Relaxed crystal structures

BeCN2 (Pna21), relaxed in r2SCAN:
{"group": "Pna2_1", "cell": {"a": 4.391, "b": 5.281, "c": 4.235}, "sites": [["Be", "4a", 0.0862, 0.625, 0.989], ["C", "4a", 0.068, 0.125, -0.01], ["N", "4a", 0.0587, 0.1032, 0.3449], ["N", "4a", 0.1076, 0.6475, 0.3876]]}

AlSiCN (P3m1), relaxed in PBEsol:
{"group": "P3m1", "cell": {"a": 3.094, "c": 5.027}, "sites": [["Si", "1b", "1/3", "2/3", 0], ["N", "1b", "1/3", "2/3", 0.3603], ["Al", "1c", "2/3", "1/3", 0.4901], ["C", "1c", "2/3", "1/3", 0.8888]]}

BC2N (R3m), relaxed in r2SCAN:
{"group": "R3m", "cell": {"a": 2.532, "c": 12.578}, "sites": [["C", "3a", 0, 0, 0], ["N", "3a", 0, 0, 0.1212], ["B", "3a", 0, 0, 0.4976], ["C", "3a", 0, 0, 0.627]]}

AlSiCN (R3m), relaxed in r2SCAN:
{"group": "R3m", "cell": {"a": 3.084, "c": 15.149}, "sites": [["Si", "3a", 0, 0, 0], ["N", "3a", 0, 0, 0.1192], ["Al", "3a", 0, 0, 0.4975], ["C", "3a", 0, 0, 0.6288]]}

AlSi3C3N (P3m1), relaxed in r2SCAN:
{"group": "P3m1", "cell": {"a": 3.081, "c": 10.087}, "sites": [["Si", "1b", "1/3", "2/3", 0], ["N", "1b", "1/3", "2/3", 0.1769], ["Al", "1c", "2/3", "1/3", 0.2458], ["C", "1c", "2/3", "1/3", 0.4416], ["Si", "1b", "1/3", "2/3", 0.5007], ["C", "1b", "1/3", "2/3", 0.6914], ["Si", "1c", "2/3", "1/3", 0.7507], ["C", "1c", "2/3", "1/3", 0.9414]]}

Be2AlCN (R3m), relaxed in r2SCAN:
{"group": "R3m", "cell": {"a": 3.051, "c": 15.398}, "sites": [["C", "3a", 0, 0, 0], ["Al", "3a", 0, 0, 0.3957], ["N", "3a", 0, 0, 0.5146], ["Be", "3a", 0, 0, 0.6231], ["Be", "3a", 0, 0, 0.8705]]}

AlSi4C4N (R3m), relaxed in r2SCAN:
{"group": "R3m", "cell": {"a": 3.081, "c": 37.825}, "sites": [["Si", "3a", 0, 0, 0], ["N", "3a", 0, 0, 0.047], ["Al", "3a", 0, 0, 0.7324], ["C", "3a", 0, 0, 0.7844], ["Si", "3a", 0, 0, 0.1337], ["C", "3a", 0, 0, 0.1843], ["Si", "3a", 0, 0, 0.8669], ["C", "3a", 0, 0, 0.9174], ["Si", "3a", 0, 0, 0.6002], ["C", "3a", 0, 0, 0.6508]]}

AlSi2C2N (R3m), relaxed in r2SCAN:
{"group": "R3m", "cell": {"a": 3.084, "c": 22.678}, "sites": [["Si", "3a", 0, 0, 0], ["N", "3a", 0, 0, 0.0789], ["Al", "3a", 0, 0, 0.4424], ["C", "3a", 0, 0, 0.5298], ["Si", "3a", 0, 0, 0.2223], ["C", "3a", 0, 0, 0.3074]]}

AlSiCN (Pmn21), relaxed in r2SCAN:
{"group": "Pmn2_1", "cell": {"a": 3.087, "b": 16.055, "c": 5.027}, "sites": [["Si", "2a", 0, 0.0286, -0.005], ["C", "2a", 0, 0.0258, 0.3713], ["Si", "2a", 0, 0.1372, 0.4924], ["C", "2a", 0, 0.1405, 0.87], ["Si", "2a", 0, 0.8068, 0.5], ["C", "2a", 0, 0.8098, 0.8694], ["Al", "2a", 0, 0.359, 0.0157], ["N", "2a", 0, 0.3627, 0.393], ["Al", "2a", 0, 0.4731, 0.5141], ["N", "2a", 0, 0.4701, 0.8934], ["Al", "2a", 0, 0.6956, 0.0077], ["N", "2a", 0, 0.6987, 0.3926]]}

AlSiCN (Pmc21), relaxed in r2SCAN:
{"group": "Pmc2_1", "cell": {"a": 3.087, "b": 21.409, "c": 5.026}, "sites": [["Si", "2a", 0, 0.0409, 0.495], ["C", "2a", 0, 0.0424, 0.8716], ["Si", "2b", 0.5, 0.0834, 0.9958], ["C", "2b", 0.5, 0.0818, 0.3719], ["Si", "2b", 0.5, 0.1651, 0.4925], ["C", "2b", 0.5, 0.1674, 0.8703], ["Si", "2a", 0, 0.207, 0.0003], ["C", "2a", 0, 0.2049, 0.3697], ["Al", "2a", 0, 0.2904, 0.5078], ["N", "2a", 0, 0.2881, 0.8928], ["Al", "2b", 0.5, 0.3315, 0.016], ["N", "2b", 0.5, 0.334, 0.3932], ["Al", "2b", 0.5, 0.4168, 0.514], ["N", "2b", 0.5, 0.415, 0.8937], ["Al", "2a", 0, 0.4575, 0.0146], ["N", "2a", 0, 0.4591, 0.3938]]}
